Relaxed point defects in Sc4ZnGeS12Ga2 (P21)

Each is one defect in a periodic cell, named by the atoms that it adds and removes. Nearby atoms may have rearranged, and its site needn't be the most stable one. Unless it was free, the lattice is the bulk crystal's, which may come from another functional.

Ga in place of one Ge atom (Ga17Ge7S96Sc32Zn8, charge -1), relaxed in r2SCAN:
160
Lattice="0.0143 -12.3532 -10.0401 -0.0143 -12.3532 10.0401 -14.851 0 -10.045" pbc="T T T"
S -13.912 -10.202 -16.565
S -13.907 -13.81 -15.34
S -10.196 -13.792 -15.308
Ga -12.052 -9.838 -15.232
Ga -13.902 -16.038 -14.875
S -12.053 -16.376 -13.569
Sc -8.345 -13.762 -13.573
Sc -12.058 -13.737 -13.583
S -12.052 -11.124 -13.369
S -8.348 -11.109 -13.381
S -13.911 -13.567 -11.782
S -6.478 -13.568 -11.778
S -10.212 -13.569 -11.727
S -13.864 -20.689 -11.557
S -13.86 -8.343 -11.555
Sc -13.956 -10.999 -11.521
Sc -10.155 -10.963 -11.506
Sc -6.533 -10.998 -11.518
S -10.262 -8.32 -11.54
Ge -12.076 -20.988 -10.267
S -13.944 -17.16 -10.279
S -6.476 -17.17 -10.28
S -10.21 -17.05 -10.322
Ge -12.066 -8.659 -10.284
S -13.927 -4.821 -10.271
S -10.207 -4.635 -10.34
Zn -8.334 -8.723 -10.177
Zn -13.905 -14.866 -9.895
Zn -6.54 -14.876 -9.899
Zn -13.942 -2.529 -9.932
Ga -10.191 -14.813 -9.796
Ge -2.761 -14.815 -9.814
S -8.342 -11.008 -9.832
S -12.061 -10.825 -9.762
S -4.627 -10.811 -9.759
Sc -8.347 -17.099 -8.623
Sc -4.699 -17.07 -8.614
Sc -12.078 -17.019 -8.647
S -4.563 -14.468 -8.565
Sc -8.31 -4.81 -8.579
Sc -12.117 -4.733 -8.61
S -12.006 -2.128 -8.566
S -12.052 -14.484 -8.525
S -8.357 -14.531 -8.498
S -0.967 -14.509 -8.537
S -12.065 -19.753 -8.395
S -12.057 -7.408 -8.402
S -4.626 -7.4 -8.395
S -8.354 -19.737 -8.311
S -8.36 -7.391 -8.325
S -13.914 -17.308 -6.732
S -10.23 -17.313 -6.734
S -6.48 -17.306 -6.731
S -2.793 -17.313 -6.737
S -10.231 -4.967 -6.743
S -13.911 -4.943 -6.728
S -6.482 -4.944 -6.725
S -10.22 -22.547 -6.532
Sc -13.958 -19.934 -6.509
Sc -10.172 -19.908 -6.506
Sc -6.544 -19.931 -6.504
S -13.923 -10.205 -6.525
S -10.218 -10.2 -6.535
S -6.487 -10.205 -6.523
S -2.787 -10.196 -6.531
Sc -13.965 -7.59 -6.503
Sc -10.175 -7.573 -6.497
Sc -6.532 -7.59 -6.501
Sc -2.737 -7.566 -6.487
S -13.943 -13.809 -5.306
S -6.497 -13.809 -5.303
S -6.519 -1.461 -5.297
Ga -8.361 -22.214 -5.227
S -10.211 -13.776 -5.238
S -2.778 -13.778 -5.235
Ga -12.064 -9.851 -5.191
Ga -8.36 -9.873 -5.225
Ga -0.927 -9.872 -5.22
Ga -4.63 -9.848 -5.186
Ga -13.931 -16.049 -4.857
Ga -10.224 -16.026 -4.88
Ga -6.486 -16.049 -4.855
Ga -2.786 -16.024 -4.869
Ga -10.224 -3.675 -4.869
Ga -2.798 -3.67 -4.869
S -4.643 -19.96 -4.817
S -12.076 -19.95 -4.823
S -12.075 -7.606 -4.822
S -8.351 -7.639 -4.755
S -4.646 -7.603 -4.817
Ga -6.502 -3.69 -4.829
S -8.352 -19.984 -4.75
S -0.915 -7.641 -4.748
Sc -12.115 -13.753 -3.575
Sc -8.318 -13.774 -3.565
Sc -4.678 -13.751 -3.566
Sc -0.874 -13.772 -3.556
Sc -4.694 -1.396 -3.565
S -12.075 -16.37 -3.536
S -8.357 -16.378 -3.546
S -4.632 -16.372 -3.527
S -0.928 -16.386 -3.535
S -8.368 -4.033 -3.536
S -4.639 -4.024 -3.523
S -0.936 -4.027 -3.539
S -4.618 -23.491 -3.318
S -12.056 -11.139 -3.322
S -8.373 -11.119 -3.332
S -4.624 -11.136 -3.319
S -0.942 -11.122 -3.329
S -13.924 -13.557 -1.739
S -10.228 -13.575 -1.664
S -6.494 -13.557 -1.737
S -2.799 -13.578 -1.661
S -2.793 -1.223 -1.66
Sc -2.737 -23.259 -1.45
S -6.445 -20.691 -1.516
S -2.845 -20.654 -1.49
Sc -13.972 -10.977 -1.479
Sc -6.543 -10.978 -1.477
S -10.279 -8.305 -1.487
S -6.442 -8.335 -1.515
S -2.843 -8.301 -1.493
Sc -10.172 -10.898 -1.448
Sc -2.736 -10.907 -1.45
S -2.799 -16.985 -0.296
S -2.78 -4.631 -0.295
Ge -4.659 -20.995 -0.238
S -6.512 -17.174 -0.227
Ge -4.654 -8.637 -0.235
Zn -0.908 -21.059 -0.12
Zn -8.342 -8.699 -0.115
Zn -0.906 -8.711 -0.125
Zn -6.526 -14.882 0.111
S -0.924 -23.351 0.212
Ge -10.21 -14.817 0.216
Ge -2.778 -14.815 0.225
S -8.357 -10.997 0.209
S -0.929 -11 0.213
S -12.078 -10.814 0.278
S -4.644 -10.81 0.279
Sc -4.696 -17.077 1.435
Sc -0.875 -17.146 1.454
S -8.424 -14.514 1.499
S -4.596 -14.475 1.477
S -1 -14.501 1.501
Sc -0.894 -4.802 1.464
S -4.636 -7.396 1.643
S -0.949 -19.734 1.724
S -0.942 -7.384 1.724
S -2.816 -17.313 3.303
S -6.5 -10.201 3.519
S -2.799 -10.196 3.508
Sc -2.76 -7.567 3.552
S -2.793 -13.777 4.806
Ga -0.944 -9.868 4.819
Ga -4.647 -9.849 4.853
S -0.929 -7.636 5.291
Sc -0.904 -13.771 6.484
S -0.952 -11.118 6.71
